Relaxed point defects in ScGeTe4 (Cmc21)

Each is one defect in a periodic cell, named by the atoms that it adds and removes. Nearby atoms may have rearranged, and its site needn't be the most stable one. Unless it was free, the lattice is the bulk crystal's, which may come from another functional.

One Sc vacancy (Ge10Sc9Te40), relaxed in r2SCAN+D4:
59
Lattice="0 0 11.2399 -9.8135 -8.1832 0 19.6271 0 0" pbc="T T T"
Te 9.951 -5.189 0.458
Te -7.659 -6.724 1.799
Te 7.544 -6.676 2.148
Te 3.929 -6.576 2.198
Te -3.819 -6.544 2.221
Te 0.12 -6.546 2.189
Ge 1.968 -3.661 2.319
Ge 5.834 -3.673 2.319
Ge -1.937 -3.796 2.39
Ge 13.748 -3.987 2.467
Ge 9.815 -3.547 2.638
Te 15.675 -2.077 2.745
Te 11.896 -2.008 2.728
Te -0.033 -1.913 2.655
Te 7.828 -1.873 2.695
Te 3.902 -1.818 2.665
Te 1.985 -4.618 4.823
Te 5.864 -4.591 4.832
Te -1.92 -4.732 4.893
Te 9.789 -4.745 4.918
Te 13.741 -4.784 4.985
Te 17.583 -0.371 5.448
Te 1.863 -0.313 5.427
Te 5.907 -0.315 5.432
Sc 3.902 -2.518 5.547
Te 9.913 -0.375 5.459
Te 13.775 -0.382 5.478
Sc -0.027 -2.614 5.567
Sc 11.829 -2.68 5.683
Sc 15.696 -2.728 5.653
Sc 7.85 -2.572 5.651
Te -2.006 -1.683 7.807
Te 5.899 -1.655 7.797
Te 9.882 -1.694 7.818
Te 1.869 -1.643 7.779
Te 13.815 -1.671 7.851
Ge -3.949 -4.638 8.003
Ge 11.749 -4.62 7.99
Ge -0.024 -4.5 7.954
Ge 7.865 -4.461 7.991
Ge 3.881 -4.376 7.957
Te -1.922 -6.365 8.321
Te 9.746 -6.327 8.275
Te 1.987 -6.24 8.282
Te 5.837 -6.178 8.268
Te -5.943 -6.434 8.409
Te 7.728 -3.394 10.44
Te -3.854 -3.587 10.478
Te -0.002 -3.541 10.461
Te 11.922 -3.518 10.483
Te 3.87 -3.439 10.465
Te 7.417 -7.971 11.029
Te -3.836 -7.891 11.09
Te 0.178 -7.886 11.074
Te 3.98 -7.901 11.096
Sc -1.874 -5.682 11.219
Sc -5.715 -5.644 11.231
Sc 1.985 -5.555 11.196
Sc 5.828 -5.494 11.187

One Ge vacancy (Ge9Sc10Te40), relaxed in r2SCAN+D4:
59
Lattice="0 0 11.2399 -9.8135 -8.1832 0 19.6271 0 0" pbc="T T T"
Te -7.817 -6.617 2.124
Te 7.891 -6.611 2.093
Te -4 -6.595 2.154
Te -0.14 -6.596 2.152
Te 3.78 -6.497 2.258
Ge 5.519 -4.185 2.252
Ge -2.028 -3.764 2.276
Ge 1.834 -3.819 2.254
Ge 13.717 -3.714 2.305
Te 9.535 -3.404 2.329
Te 3.875 -2.104 2.584
Te -0.061 -1.973 2.603
Te 15.679 -1.915 2.629
Te 11.805 -1.822 2.707
Te -2.027 -4.699 4.792
Te 1.923 -4.738 4.782
Te 5.96 -4.65 4.805
Te 13.7 -4.605 4.831
Te 9.803 -4.561 4.868
Te 5.815 -0.398 5.304
Te 9.7 -0.364 5.335
Te 1.91 -0.387 5.374
Te 13.827 -0.284 5.414
Te 17.753 -0.345 5.403
Sc -0.02 -2.691 5.495
Sc 3.885 -2.683 5.515
Sc 15.717 -2.588 5.536
Sc 11.818 -2.476 5.645
Sc 7.813 -2.572 5.792
Te 1.876 -1.688 7.738
Te 5.731 -1.644 7.728
Te -1.846 -1.656 7.759
Te 9.812 -1.6 7.771
Te 13.865 -1.619 7.782
Ge -0.017 -4.601 7.887
Ge 3.89 -4.577 7.912
Ge -3.907 -4.483 7.921
Ge 11.821 -4.352 7.944
Ge 7.845 -4.422 7.971
Te -2.015 -6.354 8.242
Te 5.938 -6.297 8.21
Te -5.912 -6.227 8.244
Te 9.856 -6.166 8.206
Te 1.942 -6.392 8.252
Te 3.894 -3.659 10.421
Te -0.03 -3.629 10.392
Te -3.92 -3.544 10.433
Te 7.836 -3.513 10.484
Te 11.8 -3.48 10.467
Te 8.022 -7.87 10.934
Te -7.826 -7.891 10.989
Te -4.039 -7.911 11.038
Te -0.117 -7.937 11.036
Te 3.989 -7.814 11.092
Sc -2.025 -5.654 11.136
Sc 5.974 -5.66 11.091
Sc 1.895 -5.712 11.156
Sc -5.913 -5.572 11.163
Sc 9.864 -5.552 11.225

One Sc vacancy (Ge10Sc9Te40), relaxed in r2SCAN+rVV10:
59
Lattice="0 0 11.2231 -9.8003 -8.1083 0 19.6006 0 0" pbc="T T T"
Te 9.94 -5.15 0.451
Te -7.645 -6.686 1.806
Te 7.544 -6.617 2.163
Te -3.805 -6.489 2.227
Te 0.123 -6.489 2.199
Te 3.923 -6.519 2.208
Ge 1.967 -3.626 2.316
Ge 5.831 -3.646 2.318
Ge -1.93 -3.753 2.385
Ge 13.733 -3.947 2.463
Ge 9.808 -3.519 2.635
Te 11.881 -1.969 2.728
Te 15.655 -2.033 2.744
Te -0.026 -1.869 2.653
Te 3.903 -1.786 2.666
Te 7.821 -1.844 2.695
Te 1.982 -4.584 4.821
Te 5.858 -4.565 4.832
Te -1.916 -4.692 4.889
Te 9.781 -4.72 4.917
Te 13.725 -4.748 4.98
Te 1.872 -0.278 5.421
Te 5.906 -0.286 5.43
Te 17.563 -0.335 5.446
Sc 3.901 -2.486 5.547
Te 9.898 -0.343 5.454
Te 13.753 -0.349 5.474
Sc -0.023 -2.571 5.564
Sc 7.845 -2.545 5.647
Sc 15.675 -2.686 5.651
Sc 11.811 -2.645 5.678
Te -1.998 -1.657 7.807
Te 9.866 -1.666 7.817
Te 1.88 -1.614 7.776
Te 5.897 -1.63 7.797
Te 13.791 -1.645 7.849
Ge -0.017 -4.443 7.944
Ge 3.881 -4.331 7.947
Ge -3.941 -4.58 7.992
Ge 11.736 -4.567 7.977
Ge 7.857 -4.423 7.981
Te -1.915 -6.308 8.312
Te 9.741 -6.285 8.277
Te 1.985 -6.193 8.275
Te 5.83 -6.14 8.262
Te -5.93 -6.38 8.398
Te 7.722 -3.352 10.43
Te -3.847 -3.532 10.469
Te 0.005 -3.482 10.451
Te 11.909 -3.468 10.471
Te 3.871 -3.39 10.455
Te 7.44 -7.913 11.021
Te -3.827 -7.837 11.074
Te 0.172 -7.833 11.063
Te 3.969 -7.846 11.084
Sc -5.705 -5.594 11.22
Sc -1.87 -5.625 11.208
Sc 1.984 -5.507 11.186
Sc 5.824 -5.455 11.176

One Ge vacancy (Ge9Sc10Te40), relaxed in r2SCAN+rVV10:
59
Lattice="0 0 11.2231 -9.8003 -8.1083 0 19.6006 0 0" pbc="T T T"
Sc 9.849 -5.498 0.001
Te -7.816 -6.551 2.144
Te 7.882 -6.547 2.112
Te -3.983 -6.534 2.174
Te -0.118 -6.536 2.17
Te 3.805 -6.436 2.257
Ge 5.538 -4.114 2.261
Ge 1.847 -3.777 2.265
Ge -2.014 -3.735 2.287
Ge 13.705 -3.691 2.315
Te 9.513 -3.349 2.343
Te 3.877 -2.048 2.6
Te -0.053 -1.936 2.616
Te 15.665 -1.887 2.641
Te 11.804 -1.789 2.716
Te -2.014 -4.669 4.804
Te 1.931 -4.7 4.791
Te 5.955 -4.611 4.813
Te 13.691 -4.578 4.843
Te 9.798 -4.531 4.872
Te 5.82 -0.359 5.31
Te 9.701 -0.327 5.34
Te 1.908 -0.35 5.382
Te 13.813 -0.254 5.418
Te 17.729 -0.312 5.407
Sc -0.015 -2.653 5.506
Sc 3.884 -2.637 5.528
Sc 15.703 -2.556 5.547
Sc 11.807 -2.445 5.649
Sc 7.812 -2.535 5.78
Te 1.879 -1.657 7.749
Te 5.744 -1.615 7.735
Te -1.847 -1.626 7.768
Te 9.804 -1.575 7.776
Te 13.844 -1.591 7.792
Ge -0.016 -4.542 7.888
Ge 3.889 -4.51 7.912
Ge -3.899 -4.436 7.921
Ge 11.809 -4.308 7.947
Ge 7.839 -4.37 7.967
Te -2.006 -6.304 8.247
Te -5.899 -6.187 8.25
Te 5.929 -6.239 8.212
Te 9.844 -6.121 8.211
Te 1.944 -6.331 8.252
Te -0.028 -3.572 10.395
Te 3.89 -3.594 10.422
Te -3.912 -3.493 10.432
Te 7.826 -3.456 10.48
Te 11.789 -3.429 10.468
Te 8.001 -7.814 10.935
Te -4.025 -7.859 11.039
Te -0.106 -7.883 11.034
Te -7.823 -7.835 10.991
Te 3.985 -7.765 11.073
Sc -2.016 -5.606 11.139
Sc 5.962 -5.603 11.094
Sc 1.898 -5.658 11.154
Sc -5.902 -5.528 11.164
